Relaxed structures from a DFT study of Zn at the Σ13 (320)[001] symmetric tilt grain boundary in fcc Cu

They can include metastable forms and reference structures, such as a clean host or a free molecule. Learned potentials proposed many of the starting structures, and made any amorphous part.

A periodic cell (Cu149Zn), relaxed in r2SCAN with the first 24 atoms held:
150
Lattice="5.3635 6.4461 0 -5.3635 6.4461 0 0 0 25.2424" pbc="T T T"
Cu -1.787 2.502 0
Cu 1.788 2.502 0
Cu -3.575 6.273 0
Cu 0 6.273 0
Cu 3.576 6.273 0
Cu 0 8.948 0
Cu -1.787 4.928 1.133
Cu 1.788 4.928 1.133
Cu 0 11.374 1.133
Cu 0 1.008 1.271
Cu -1.787 7.453 1.271
Cu 1.788 7.454 1.271
Cu 0 3.432 1.736
Cu -1.787 9.878 1.736
Cu 1.788 9.878 1.736
Cu 0 3.432 23.506
Cu -1.787 9.878 23.506
Cu 1.788 9.878 23.506
Cu 0 1.008 23.971
Cu -1.787 7.453 23.971
Cu 1.788 7.454 23.971
Cu -1.787 4.928 24.109
Cu 1.788 4.928 24.109
Cu 0 11.374 24.109
Cu -3.576 5.952 2.45
Cu 0 5.952 2.45
Cu 3.576 5.953 2.45
Cu -3.576 8.451 2.714
Cu 0 8.451 2.715
Cu 3.576 8.451 2.715
Cu -1.787 4.428 3.438
Cu 1.788 4.428 3.438
Cu 0 10.874 3.438
Cu 0 0.51 3.813
Cu -1.788 6.956 3.813
Cu 1.788 6.956 3.814
Cu 0 2.959 4.281
Cu -1.789 9.406 4.281
Cu 1.787 9.406 4.28
Cu -3.575 5.442 4.88
Cu 0.001 5.442 4.882
Cu 3.576 5.442 4.882
Cu -3.576 7.938 5.258
Cu -0.001 7.938 5.257
Cu 3.576 7.938 5.257
Cu -1.787 3.949 5.855
Cu 1.788 3.949 5.856
Cu -0.001 10.395 5.854
Cu -1.788 6.436 6.306
Cu 1.787 6.438 6.307
Cu 0 12.882 6.306
Cu 0 2.477 6.759
Cu -1.789 8.924 6.759
Cu 1.787 8.924 6.757
Cu -3.575 4.936 7.352
Cu 0.002 4.936 7.355
Cu 3.574 4.936 7.356
Cu -3.577 7.43 7.732
Cu -0.002 7.431 7.732
Cu 3.575 7.431 7.732
Cu -1.786 3.468 8.328
Cu 1.788 3.466 8.334
Cu -0.002 9.914 8.328
Cu -1.788 5.917 8.8
Cu 1.787 5.916 8.802
Cu -0.001 12.363 8.8
Cu 0.001 1.997 9.178
Cu -1.79 8.444 9.178
Cu 1.787 8.444 9.174
Cu -3.576 4.428 9.886
Cu 0.003 4.423 9.898
Cu 3.572 4.423 9.898
Cu -3.576 6.925 10.168
Cu 0 6.92 10.166
Cu 3.575 6.92 10.166
Cu -1.784 2.993 10.859
Cu 1.787 2.995 10.887
Cu -0.005 9.439 10.858
Cu -1.78 5.427 11.343
Cu -0.008 11.873 11.343
Cu 1.788 5.417 11.35
Cu -0.005 1.502 11.488
Cu -1.784 7.948 11.489
Cu 1.787 7.938 11.484
Cu -0.001 3.922 12.622
Cu -3.576 6.619 12.622
Cu 0.002 6.601 12.622
Cu 3.573 6.601 12.622
Cu -1.788 10.369 12.622
Zn 1.787 10.362 12.623
Cu -0.004 1.501 13.757
Cu -1.784 7.947 13.757
Cu 1.787 7.938 13.761
Cu -1.78 5.426 13.901
Cu 1.788 5.417 13.895
Cu -0.009 11.873 13.902
Cu -1.783 2.992 14.386
Cu 1.788 2.994 14.357
Cu -0.005 9.439 14.386
Cu -3.575 6.924 15.077
Cu 0 6.919 15.079
Cu 3.575 6.919 15.079
Cu 0.003 4.422 15.345
Cu 3.572 4.422 15.346
Cu -3.576 4.427 15.359
Cu 0.002 1.996 16.067
Cu -1.789 8.442 16.067
Cu 1.788 8.443 16.071
Cu -1.787 5.915 16.444
Cu 1.788 5.915 16.442
Cu 0 12.362 16.444
Cu -1.786 3.467 16.916
Cu 1.788 3.464 16.91
Cu -0.002 9.913 16.916
Cu -3.575 7.428 17.512
Cu 0 7.429 17.512
Cu 3.576 7.43 17.512
Cu -3.576 4.935 17.892
Cu 0.001 4.935 17.888
Cu 3.573 4.935 17.888
Cu 0.001 2.477 18.485
Cu -1.788 8.923 18.485
Cu 1.788 8.923 18.487
Cu -1.787 6.435 18.937
Cu 1.788 6.437 18.936
Cu 0 12.882 18.938
Cu -1.787 3.948 19.389
Cu 1.788 3.948 19.387
Cu -0.001 10.394 19.389
Cu -3.575 7.937 19.986
Cu 0 7.938 19.987
Cu 3.577 7.938 19.987
Cu -3.576 5.441 20.363
Cu 0.001 5.441 20.361
Cu 3.575 5.442 20.361
Cu 0.001 2.959 20.962
Cu -1.788 9.405 20.962
Cu 1.788 9.406 20.963
Cu 0 0.51 21.43
Cu -1.788 6.956 21.429
Cu 1.788 6.956 21.429
Cu -1.787 4.428 21.805
Cu 1.788 4.428 21.804
Cu -0.001 10.874 21.805
Cu -3.575 8.451 22.529
Cu 0.001 8.451 22.528
Cu 3.576 8.451 22.528
Cu -3.576 5.953 22.793
Cu 0 5.953 22.792
Cu 3.575 5.953 22.793

A periodic cell (Cu149Zn), relaxed in r2SCAN with the first 24 atoms held:
150
Lattice="5.3635 6.4461 0 -5.3635 6.4461 0 0 0 25.2424" pbc="T T T"
Cu -1.787 2.502 0
Cu 1.788 2.502 0
Cu -3.575 6.273 0
Cu 0 6.273 0
Cu 3.576 6.273 0
Cu 0 8.948 0
Cu -1.787 4.928 1.133
Cu 1.788 4.928 1.133
Cu 0 11.374 1.133
Cu 0 1.008 1.271
Cu -1.787 7.453 1.271
Cu 1.788 7.454 1.271
Cu 0 3.432 1.736
Cu -1.787 9.878 1.736
Cu 1.788 9.878 1.736
Cu 0 3.432 23.506
Cu -1.787 9.878 23.506
Cu 1.788 9.878 23.506
Cu 0 1.008 23.971
Cu -1.787 7.453 23.971
Cu 1.788 7.454 23.971
Cu -1.787 4.928 24.109
Cu 1.788 4.928 24.109
Cu 0 11.374 24.109
Cu -3.576 5.951 2.451
Cu 0 5.951 2.451
Cu 3.575 5.951 2.451
Cu -3.575 8.45 2.714
Cu 0 8.45 2.715
Cu 3.575 8.45 2.715
Cu -1.787 4.426 3.438
Cu 1.787 4.426 3.438
Cu 0 10.872 3.437
Cu 0 0.508 3.813
Cu -1.788 6.954 3.814
Cu 1.788 6.954 3.814
Cu 0 2.957 4.281
Cu -1.789 9.403 4.282
Cu 1.788 9.403 4.282
Cu -3.574 5.438 4.882
Cu 0.001 5.439 4.883
Cu 3.576 5.438 4.882
Cu -3.577 7.934 5.258
Cu 0 7.934 5.258
Cu 3.576 7.934 5.258
Cu -1.786 3.945 5.856
Cu 1.786 3.945 5.856
Cu 0 10.391 5.854
Cu -1.788 6.432 6.309
Cu 1.788 6.432 6.309
Cu 0 12.876 6.305
Cu 0 2.474 6.759
Cu -1.789 8.92 6.759
Cu 1.789 8.919 6.759
Cu -3.573 4.929 7.357
Cu 0 4.933 7.359
Cu 3.574 4.928 7.357
Cu -3.581 7.424 7.731
Cu -0.001 7.425 7.734
Cu 3.579 7.424 7.731
Cu -1.786 3.464 8.335
Cu 1.786 3.464 8.335
Cu 0 9.905 8.33
Cu -1.79 5.913 8.805
Cu 1.79 5.913 8.806
Cu 0 12.354 8.797
Cu 0 1.995 9.181
Cu -1.799 8.435 9.174
Cu 1.798 8.435 9.174
Cu -3.575 4.418 9.903
Cu 0 4.422 9.902
Cu 3.574 4.419 9.902
Cu -3.586 6.914 10.167
Cu -0.001 6.916 10.169
Cu 3.586 6.914 10.167
Cu -1.783 2.997 10.884
Cu 1.782 2.998 10.883
Zn -0.001 9.445 10.964
Cu -1.786 5.417 11.353
Cu 1.786 5.418 11.353
Cu 0 11.883 11.355
Cu 0 1.505 11.493
Cu -1.812 7.928 11.485
Cu 1.81 7.928 11.484
Cu 0 3.931 12.625
Cu -3.577 6.599 12.628
Cu 0 6.615 12.622
Cu 3.577 6.601 12.628
Cu -1.819 10.386 12.649
Cu 1.818 10.385 12.649
Cu 0.001 1.502 13.759
Cu -1.791 7.96 13.755
Cu 1.791 7.961 13.755
Cu -1.779 5.435 13.9
Cu 1.779 5.435 13.9
Cu 0 11.873 13.902
Cu -1.78 3.006 14.365
Cu 1.782 3.006 14.365
Cu 0 9.453 14.367
Cu -3.574 6.929 15.078
Cu 0 6.935 15.075
Cu 3.575 6.93 15.078
Cu -3.571 4.433 15.343
Cu 0 4.435 15.348
Cu 3.571 4.433 15.343
Cu 0.001 2.007 16.064
Cu -1.788 8.455 16.064
Cu 1.789 8.455 16.063
Cu -1.786 5.927 16.443
Cu 1.786 5.928 16.443
Cu 0 12.371 16.442
Cu -1.787 3.475 16.91
Cu 1.787 3.476 16.91
Cu 0 9.923 16.908
Cu -3.575 7.439 17.509
Cu 0 7.441 17.509
Cu 3.576 7.439 17.509
Cu -3.575 4.943 17.884
Cu 0 4.944 17.887
Cu 3.574 4.943 17.885
Cu 0 2.484 18.484
Cu -1.787 8.932 18.483
Cu 1.788 8.931 18.483
Cu -1.788 6.444 18.936
Cu 1.788 6.444 18.936
Cu 0 12.889 18.934
Cu -1.788 3.955 19.386
Cu 1.788 3.955 19.386
Cu 0 10.401 19.385
Cu -3.575 7.943 19.985
Cu 0.001 7.943 19.985
Cu 3.576 7.943 19.985
Cu -3.576 5.447 20.359
Cu 0 5.447 20.36
Cu 3.576 5.447 20.359
Cu 0 2.963 20.961
Cu -1.787 9.41 20.961
Cu 1.788 9.41 20.961
Cu 0 0.514 21.428
Cu -1.788 6.96 21.429
Cu 1.788 6.96 21.429
Cu -1.788 4.431 21.803
Cu 1.788 4.431 21.804
Cu 0 10.877 21.803
Cu -3.575 8.453 22.528
Cu 0 8.453 22.527
Cu 3.576 8.453 22.527
Cu -3.576 5.954 22.792
Cu 0 5.954 22.792
Cu 3.576 5.954 22.792

A periodic cell (Cu149Zn), relaxed in r2SCAN with the first 24 atoms held:
150
Lattice="5.3635 6.4461 0 -5.3635 6.4461 0 0 0 25.2424" pbc="T T T"
Cu -1.787 2.502 0
Cu 1.788 2.502 0
Cu -3.575 6.273 0
Cu 0 6.273 0
Cu 3.576 6.273 0
Cu 0 8.948 0
Cu -1.787 4.928 1.133
Cu 1.788 4.928 1.133
Cu 0 11.374 1.133
Cu 0 1.008 1.271
Cu -1.787 7.453 1.271
Cu 1.788 7.454 1.271
Cu 0 3.432 1.736
Cu -1.787 9.878 1.736
Cu 1.788 9.878 1.736
Cu 0 3.432 23.506
Cu -1.787 9.878 23.506
Cu 1.788 9.878 23.506
Cu 0 1.008 23.971
Cu -1.787 7.453 23.971
Cu 1.788 7.454 23.971
Cu -1.787 4.928 24.109
Cu 1.788 4.928 24.109
Cu 0 11.374 24.109
Cu -3.575 5.951 2.45
Cu 0 5.952 2.45
Cu 3.575 5.952 2.45
Cu 3.575 8.45 2.715
Cu -3.575 8.45 2.714
Cu 0 8.45 2.715
Cu -1.787 4.427 3.438
Cu 1.787 4.426 3.438
Cu 0 10.873 3.438
Cu 0 0.508 3.812
Cu -1.787 6.955 3.813
Cu 1.787 6.955 3.813
Cu 0 2.957 4.281
Cu -1.788 9.405 4.281
Cu 1.788 9.405 4.281
Cu -3.574 5.44 4.882
Cu 0.001 5.439 4.882
Cu 3.575 5.439 4.882
Cu -3.575 7.935 5.256
Cu 0 7.936 5.258
Cu 3.575 7.935 5.257
Cu -1.786 3.945 5.856
Cu 1.787 3.945 5.856
Cu 0 10.393 5.855
Cu -1.786 6.434 6.306
Cu 1.786 6.434 6.306
Cu 0 12.88 6.303
Cu 0 2.473 6.759
Cu -1.788 8.92 6.759
Cu 1.788 8.92 6.759
Cu -3.572 4.933 7.354
Cu 0 4.93 7.357
Cu 3.573 4.933 7.354
Cu -3.575 7.427 7.731
Cu -0.001 7.426 7.734
Cu 3.574 7.427 7.732
Cu -1.786 3.461 8.333
Cu 1.787 3.461 8.333
Cu 0 9.911 8.328
Cu -1.785 5.911 8.801
Cu 1.786 5.912 8.801
Cu 0 12.363 8.791
Cu 0 1.995 9.179
Cu -1.785 8.441 9.178
Cu 1.785 8.441 9.178
Cu -3.567 4.416 9.893
Cu 0 4.417 9.904
Cu 3.567 4.417 9.893
Cu -3.568 6.925 10.164
Cu 0 6.914 10.17
Cu 3.569 6.926 10.164
Cu -1.79 2.994 10.885
Cu 1.79 2.994 10.884
Cu -0.001 9.424 10.87
Cu -1.786 5.418 11.352
Cu 1.786 5.419 11.352
Zn 0 11.846 11.367
Cu 0 1.507 11.49
Cu -1.788 7.944 11.491
Cu 1.787 7.944 11.49
Cu 0 3.924 12.626
Cu -3.566 6.61 12.632
Cu 0 6.603 12.624
Cu 3.567 6.611 12.631
Cu -1.809 10.355 12.638
Cu 1.808 10.355 12.639
Cu 0.001 1.501 13.759
Cu -1.783 7.948 13.761
Cu 1.784 7.948 13.76
Cu -1.784 5.421 13.899
Cu 1.784 5.421 13.899
Cu 0 11.874 13.917
Cu -1.785 2.994 14.367
Cu 1.787 2.995 14.367
Cu 0.001 9.447 14.368
Cu -3.572 6.923 15.082
Cu 0.001 6.921 15.079
Cu 3.573 6.923 15.081
Cu -3.572 4.425 15.345
Cu 0 4.422 15.346
Cu 3.572 4.425 15.346
Cu 0.001 1.997 16.067
Cu -1.786 8.446 16.067
Cu 1.787 8.446 16.067
Cu -1.785 5.918 16.445
Cu 1.786 5.918 16.445
Cu 0.001 12.366 16.447
Cu -1.787 3.467 16.911
Cu 1.787 3.467 16.911
Cu 0 9.916 16.91
Cu -3.574 7.432 17.513
Cu 0.001 7.433 17.512
Cu 3.575 7.432 17.513
Cu -3.575 4.937 17.886
Cu 0 4.936 17.888
Cu 3.574 4.937 17.886
Cu 0.001 2.479 18.485
Cu -1.787 8.926 18.485
Cu 1.788 8.926 18.485
Cu -1.787 6.438 18.937
Cu 1.788 6.438 18.937
Cu 0 12.884 18.938
Cu -1.788 3.95 19.387
Cu 1.788 3.95 19.387
Cu 0 10.396 19.387
Cu -3.574 7.939 19.987
Cu 0.001 7.939 19.987
Cu 3.576 7.939 19.987
Cu -3.575 5.442 20.36
Cu 0 5.442 20.361
Cu 3.576 5.443 20.36
Cu 0.001 2.96 20.962
Cu -1.787 9.406 20.962
Cu 1.788 9.406 20.962
Cu 0 0.511 21.43
Cu -1.787 6.957 21.429
Cu 1.788 6.957 21.43
Cu -1.788 4.429 21.804
Cu 1.788 4.428 21.804
Cu 0 10.875 21.804
Cu -3.575 8.451 22.529
Cu 0 8.451 22.528
Cu 3.576 8.451 22.528
Cu -3.576 5.952 22.792
Cu 0 5.953 22.793
Cu 3.576 5.953 22.792

A periodic cell (Cu149Zn), relaxed in r2SCAN with the first 24 atoms held:
150
Lattice="5.3635 6.4461 0 -5.3635 6.4461 0 0 0 25.2424" pbc="T T T"
Cu -1.787 2.502 0
Cu 1.788 2.502 0
Cu -3.575 6.273 0
Cu 0 6.273 0
Cu 3.576 6.273 0
Cu 0 8.948 0
Cu -1.787 4.928 1.133
Cu 1.788 4.928 1.133
Cu 0 11.374 1.133
Cu 0 1.008 1.271
Cu -1.787 7.453 1.271
Cu 1.788 7.454 1.271
Cu 0 3.432 1.736
Cu -1.787 9.878 1.736
Cu 1.788 9.878 1.736
Cu 0 3.432 23.506
Cu -1.787 9.878 23.506
Cu 1.788 9.878 23.506
Cu 0 1.008 23.971
Cu -1.787 7.453 23.971
Cu 1.788 7.454 23.971
Cu -1.787 4.928 24.109
Cu 1.788 4.928 24.109
Cu 0 11.374 24.109
Cu -3.576 5.952 2.45
Cu 0 5.952 2.45
Cu 3.576 5.952 2.45
Cu -3.576 8.451 2.714
Cu 0 8.451 2.714
Cu 3.576 8.451 2.715
Cu -1.788 4.428 3.438
Cu 1.788 4.428 3.438
Cu 0 10.873 3.438
Cu 0 0.51 3.813
Cu -1.788 6.956 3.813
Cu 1.788 6.956 3.813
Cu 0 2.96 4.281
Cu -1.789 9.406 4.281
Cu 1.788 9.406 4.281
Cu -3.575 5.441 4.882
Cu 0.001 5.442 4.882
Cu 3.577 5.441 4.882
Cu -3.577 7.938 5.257
Cu 0 7.937 5.256
Cu 3.576 7.938 5.257
Cu -1.787 3.949 5.856
Cu 1.788 3.949 5.857
Cu 0 10.393 5.856
Cu -1.79 6.436 6.307
Cu 1.79 6.436 6.307
Cu 0 12.882 6.306
Cu 0 2.479 6.759
Cu -1.789 8.923 6.757
Cu 1.789 8.924 6.757
Cu -3.576 4.933 7.356
Cu 0 4.938 7.357
Cu 3.577 4.934 7.356
Cu -3.579 7.431 7.732
Cu -0.001 7.432 7.728
Cu 3.578 7.431 7.732
Cu -1.786 3.468 8.333
Cu 1.787 3.468 8.334
Cu 0 9.908 8.335
Cu -1.791 5.918 8.8
Cu 1.792 5.918 8.8
Cu 0 12.359 8.799
Cu 0 1.999 9.18
Cu -1.792 8.443 9.175
Cu 1.793 8.444 9.175
Cu -3.578 4.418 9.899
Cu 0 4.43 9.899
Cu 3.579 4.417 9.899
Cu -3.582 6.917 10.165
Cu 0 6.931 10.155
Cu 3.582 6.917 10.165
Cu -1.78 2.999 10.877
Cu 1.78 2.999 10.878
Cu 0 9.438 10.885
Cu -1.801 5.417 11.343
Cu 1.801 5.417 11.343
Cu 0.001 11.86 11.349
Cu 0 1.495 11.488
Cu -1.805 7.952 11.483
Cu 1.805 7.951 11.483
Cu -0.001 3.902 12.622
Cu -3.582 6.598 12.622
Zn 0 6.604 12.622
Cu 3.583 6.597 12.622
Cu -1.792 10.366 12.622
Cu 1.793 10.365 12.622
Cu 0 1.495 13.757
Cu -1.804 7.952 13.761
Cu 1.805 7.951 13.762
Cu -1.801 5.417 13.902
Cu 1.801 5.417 13.902
Cu 0 11.859 13.896
Cu -1.779 2.998 14.367
Cu 1.781 2.998 14.367
Cu 0.001 9.438 14.36
Cu -3.582 6.917 15.08
Cu 0 6.93 15.09
Cu 3.583 6.916 15.08
Cu -3.578 4.417 15.345
Cu 0 4.429 15.345
Cu 3.579 4.417 15.344
Cu 0 1.999 16.065
Cu -1.792 8.443 16.069
Cu 1.793 8.443 16.069
Cu -1.791 5.917 16.445
Cu 1.792 5.917 16.444
Cu 0 12.358 16.445
Cu -1.786 3.468 16.91
Cu 1.786 3.468 16.91
Cu 0 9.908 16.909
Cu -3.578 7.431 17.512
Cu 0.001 7.431 17.517
Cu 3.579 7.431 17.512
Cu -3.577 4.933 17.887
Cu 0 4.937 17.886
Cu 3.577 4.933 17.887
Cu 0.001 2.479 18.485
Cu -1.788 8.923 18.486
Cu 1.79 8.923 18.486
Cu -1.789 6.436 18.937
Cu 1.79 6.436 18.936
Cu 0 12.882 18.937
Cu -1.787 3.949 19.387
Cu 1.787 3.949 19.386
Cu 0 10.393 19.387
Cu -3.576 7.938 19.987
Cu 0.001 7.938 19.988
Cu 3.577 7.938 19.987
Cu -3.576 5.441 20.361
Cu 0 5.442 20.36
Cu 3.576 5.441 20.361
Cu 0.001 2.96 20.962
Cu -1.788 9.406 20.962
Cu 1.789 9.406 20.962
Cu 0 0.51 21.43
Cu -1.788 6.956 21.43
Cu 1.788 6.956 21.429
Cu -1.788 4.428 21.804
Cu 1.788 4.429 21.804
Cu 0 10.874 21.804
Cu -3.575 8.451 22.529
Cu 0.001 8.451 22.528
Cu 3.576 8.451 22.528
Cu -3.576 5.952 22.793
Cu 0 5.952 22.792
Cu 3.576 5.952 22.793

A periodic cell (Cu149Zn), relaxed in r2SCAN with the first 24 atoms held:
150
Lattice="5.3635 6.4461 0 -5.3635 6.4461 0 0 0 25.2424" pbc="T T T"
Cu -1.787 2.502 0
Cu 1.788 2.502 0
Cu -3.575 6.273 0
Cu 0 6.273 0
Cu 3.576 6.273 0
Cu 0 8.948 0
Cu -1.787 4.928 1.133
Cu 1.788 4.928 1.133
Cu 0 11.374 1.133
Cu 0 1.008 1.271
Cu -1.787 7.453 1.271
Cu 1.788 7.454 1.271
Cu 0 3.432 1.736
Cu -1.787 9.878 1.736
Cu 1.788 9.878 1.736
Cu 0 3.432 23.506
Cu -1.787 9.878 23.506
Cu 1.788 9.878 23.506
Cu 0 1.008 23.971
Cu -1.787 7.453 23.971
Cu 1.788 7.454 23.971
Cu -1.787 4.928 24.109
Cu 1.788 4.928 24.109
Cu 0 11.374 24.109
Cu -3.576 5.952 2.45
Cu 3.576 5.953 2.45
Cu 0 5.953 2.45
Cu -3.576 8.451 2.714
Cu 0 8.451 2.715
Cu 3.575 8.451 2.715
Cu -1.787 4.428 3.438
Cu 1.788 4.429 3.438
Cu 0 10.875 3.438
Cu 0 0.511 3.814
Cu -1.788 6.957 3.813
Cu 1.788 6.958 3.814
Cu 0.001 2.961 4.281
Cu -1.789 9.407 4.281
Cu 1.788 9.407 4.281
Cu -3.575 5.442 4.882
Cu 0.001 5.444 4.882
Cu 3.577 5.444 4.883
Cu -3.576 7.939 5.258
Cu -0.001 7.939 5.257
Cu 3.577 7.939 5.257
Cu -1.786 3.95 5.855
Cu 1.788 3.952 5.856
Cu -0.001 10.396 5.855
Cu -1.789 6.438 6.308
Cu 1.788 6.44 6.308
Cu 0.001 12.884 6.308
Cu 0.002 2.48 6.759
Cu -1.79 8.926 6.759
Cu 1.788 8.926 6.756
Cu -3.575 4.933 7.356
Cu 0.001 4.94 7.357
Cu 3.575 4.939 7.357
Cu -3.576 7.432 7.735
Cu -0.003 7.434 7.732
Cu 3.578 7.434 7.732
Cu -1.783 3.47 8.331
Cu 1.788 3.47 8.333
Cu -0.004 9.916 8.331
Cu -1.791 5.917 8.8
Cu 1.787 5.921 8.802
Cu 0.003 12.363 8.801
Cu 0.003 2.002 9.181
Cu -1.791 8.448 9.181
Cu 1.788 8.451 9.172
Cu -3.575 4.428 9.902
Cu 0.007 4.431 9.898
Cu 3.569 4.431 9.898
Cu -3.576 6.923 10.171
Cu -0.007 6.923 10.165
Cu 3.583 6.922 10.165
Cu -1.769 3.013 10.87
Cu 1.787 2.994 10.882
Cu -0.019 9.46 10.87
Cu -1.787 5.425 11.35
Cu 1.788 5.409 11.357
Cu -0.001 11.871 11.351
Cu 0 1.5 11.492
Cu -1.788 7.947 11.492
Zn 1.788 7.971 11.502
Cu -0.002 3.919 12.625
Cu -3.575 6.602 12.624
Cu -0.005 6.587 12.632
Cu 3.581 6.586 12.632
Cu -1.787 10.365 12.625
Cu 1.788 10.384 12.637
Cu 0 1.494 13.759
Cu -1.786 7.941 13.759
Cu 1.788 7.924 13.784
Cu -1.792 5.414 13.899
Cu 1.788 5.409 13.902
Cu 0.004 11.86 13.899
Cu -1.789 2.989 14.364
Cu 1.789 2.989 14.361
Cu 0.003 9.436 14.365
Cu -3.575 6.916 15.077
Cu -0.008 6.912 15.086
Cu 3.584 6.912 15.086
Cu -3.575 4.416 15.347
Cu -0.002 4.416 15.343
Cu 3.578 4.417 15.343
Cu 0.002 1.994 16.066
Cu -1.789 8.44 16.066
Cu 1.789 8.441 16.077
Cu -1.792 5.91 16.446
Cu 1.788 5.914 16.442
Cu 0.005 12.357 16.446
Cu -1.786 3.462 16.911
Cu 1.788 3.465 16.908
Cu -0.001 9.909 16.911
Cu -3.575 7.428 17.511
Cu -0.002 7.428 17.515
Cu 3.578 7.428 17.515
Cu -3.576 4.929 17.89
Cu 0 4.933 17.885
Cu 3.575 4.933 17.885
Cu 0.002 2.475 18.485
Cu -1.789 8.922 18.485
Cu 1.788 8.921 18.489
Cu -1.788 6.434 18.937
Cu 1.788 6.435 18.936
Cu 0.001 12.88 18.937
Cu -1.786 3.946 19.388
Cu 1.788 3.947 19.386
Cu -0.002 10.392 19.388
Cu -3.575 7.935 19.986
Cu 0 7.936 19.988
Cu 3.577 7.936 19.988
Cu -3.575 5.439 20.361
Cu 0 5.44 20.36
Cu 3.575 5.44 20.36
Cu 0.002 2.958 20.962
Cu -1.788 9.404 20.962
Cu 1.788 9.405 20.963
Cu 0 0.509 21.43
Cu -1.788 6.955 21.43
Cu 1.788 6.955 21.429
Cu -1.787 4.427 21.804
Cu 1.788 4.428 21.804
Cu 0 10.873 21.804
Cu -3.575 8.45 22.529
Cu 0 8.45 22.529
Cu 3.576 8.45 22.528
Cu -3.576 5.952 22.793
Cu 0 5.952 22.792
Cu 3.576 5.952 22.792

A periodic cell (Cu149Zn), relaxed in r2SCAN with the first 24 atoms held:
150
Lattice="5.3635 6.4461 0 -5.3635 6.4461 0 0 0 25.2424" pbc="T T T"
Cu -1.787 2.502 0
Cu 1.788 2.502 0
Cu -3.575 6.273 0
Cu 0 6.273 0
Cu 3.576 6.273 0
Cu 0 8.948 0
Cu -1.787 4.928 1.133
Cu 1.788 4.928 1.133
Cu 0 11.374 1.133
Cu 0 1.008 1.271
Cu -1.787 7.453 1.271
Cu 1.788 7.454 1.271
Cu 0 3.432 1.736
Cu -1.787 9.878 1.736
Cu 1.788 9.878 1.736
Cu 0 3.432 23.506
Cu -1.787 9.878 23.506
Cu 1.788 9.878 23.506
Cu 0 1.008 23.971
Cu -1.787 7.453 23.971
Cu 1.788 7.454 23.971
Cu -1.787 4.928 24.109
Cu 1.788 4.928 24.109
Cu 0 11.374 24.109
Cu -3.576 5.951 2.45
Cu 0 5.952 2.45
Cu 3.575 5.952 2.45
Cu -3.576 8.45 2.714
Cu 0 8.45 2.715
Cu 3.576 8.45 2.716
Cu -1.787 4.426 3.439
Cu 1.788 4.426 3.438
Cu -0.001 10.872 3.438
Cu 0 0.508 3.813
Cu -1.788 6.954 3.813
Cu 1.788 6.955 3.814
Cu 0 2.957 4.282
Cu -1.789 9.403 4.282
Cu 1.787 9.404 4.282
Cu -3.575 5.439 4.88
Cu 0.002 5.44 4.882
Cu 3.575 5.439 4.882
Cu -3.576 7.933 5.257
Cu -0.001 7.935 5.258
Cu 3.575 7.935 5.258
Cu -1.785 3.945 5.857
Cu 1.788 3.945 5.856
Cu -0.002 10.392 5.857
Cu -1.787 6.432 6.307
Cu 1.787 6.434 6.309
Cu -0.001 12.878 6.307
Cu 0.002 2.473 6.76
Cu -1.79 8.919 6.76
Cu 1.787 8.92 6.759
Cu -3.576 4.932 7.351
Cu 0.003 4.931 7.357
Cu 3.573 4.932 7.357
Cu -3.576 7.428 7.733
Cu -0.003 7.427 7.734
Cu 3.576 7.427 7.734
Cu -1.78 3.459 8.334
Cu 1.788 3.463 8.336
Cu -0.008 9.906 8.334
Cu -1.78 5.919 8.801
Cu 1.787 5.914 8.805
Cu -0.008 12.366 8.801
Cu 0.001 1.998 9.184
Cu -1.79 8.444 9.185
Cu 1.787 8.431 9.175
Zn -3.576 4.414 9.93
Cu 0.005 4.425 9.904
Cu 3.57 4.426 9.904
Cu -3.576 6.93 10.168
Cu 0 6.927 10.174
Cu 3.575 6.928 10.173
Cu -1.766 2.992 10.912
Cu 1.788 3.005 10.89
Cu -0.024 9.439 10.911
Cu -1.767 5.425 11.366
Cu 1.787 5.431 11.355
Cu -0.023 11.871 11.366
Cu 0.012 1.494 11.493
Cu -1.801 7.94 11.494
Cu 1.786 7.959 11.49
Cu 0.011 3.932 12.632
Cu -3.576 6.592 12.628
Cu 0.005 6.62 12.629
Cu 3.57 6.622 12.628
Cu -1.8 10.379 12.632
Cu 1.786 10.376 12.654
Cu 0.005 1.506 13.759
Cu -1.792 7.951 13.759
Cu 1.787 7.961 13.76
Cu -1.779 5.429 13.902
Cu 1.788 5.433 13.9
Cu -0.01 11.875 13.902
Cu -1.781 3.005 14.36
Cu 1.789 3.006 14.366
Cu -0.007 9.451 14.361
Cu -3.576 6.925 15.078
Cu 0.001 6.931 15.079
Cu 3.575 6.932 15.078
Cu -3.576 4.429 15.341
Cu 0.003 4.432 15.347
Cu 3.572 4.432 15.348
Cu 0.001 2.006 16.065
Cu -1.789 8.452 16.065
Cu 1.788 8.454 16.066
Cu -1.787 5.924 16.443
Cu 1.788 5.926 16.444
Cu -0.001 12.37 16.443
Cu -1.787 3.474 16.907
Cu 1.788 3.474 16.912
Cu -0.001 9.92 16.907
Cu -3.575 7.438 17.51
Cu 0 7.439 17.511
Cu 3.576 7.439 17.511
Cu -3.576 4.941 17.884
Cu 0 4.942 17.886
Cu 3.575 4.942 17.887
Cu 0 2.484 18.484
Cu -1.787 8.93 18.484
Cu 1.788 8.93 18.484
Cu -1.788 6.442 18.935
Cu 1.788 6.442 18.936
Cu 0 12.888 18.936
Cu -1.788 3.954 19.385
Cu 1.788 3.954 19.387
Cu 0 10.4 19.385
Cu -3.575 7.942 19.985
Cu 0.001 7.942 19.986
Cu 3.576 7.942 19.986
Cu -3.576 5.446 20.359
Cu 0 5.446 20.36
Cu 3.576 5.446 20.36
Cu 0 2.963 20.961
Cu -1.787 9.409 20.961
Cu 1.788 9.409 20.961
Cu 0 0.513 21.429
Cu -1.788 6.959 21.429
Cu 1.788 6.959 21.429
Cu -1.788 4.431 21.803
Cu 1.788 4.431 21.804
Cu 0 10.877 21.803
Cu -3.575 8.452 22.528
Cu 0 8.452 22.528
Cu 3.576 8.452 22.527
Cu -3.576 5.953 22.792
Cu 0 5.954 22.792
Cu 3.576 5.954 22.792
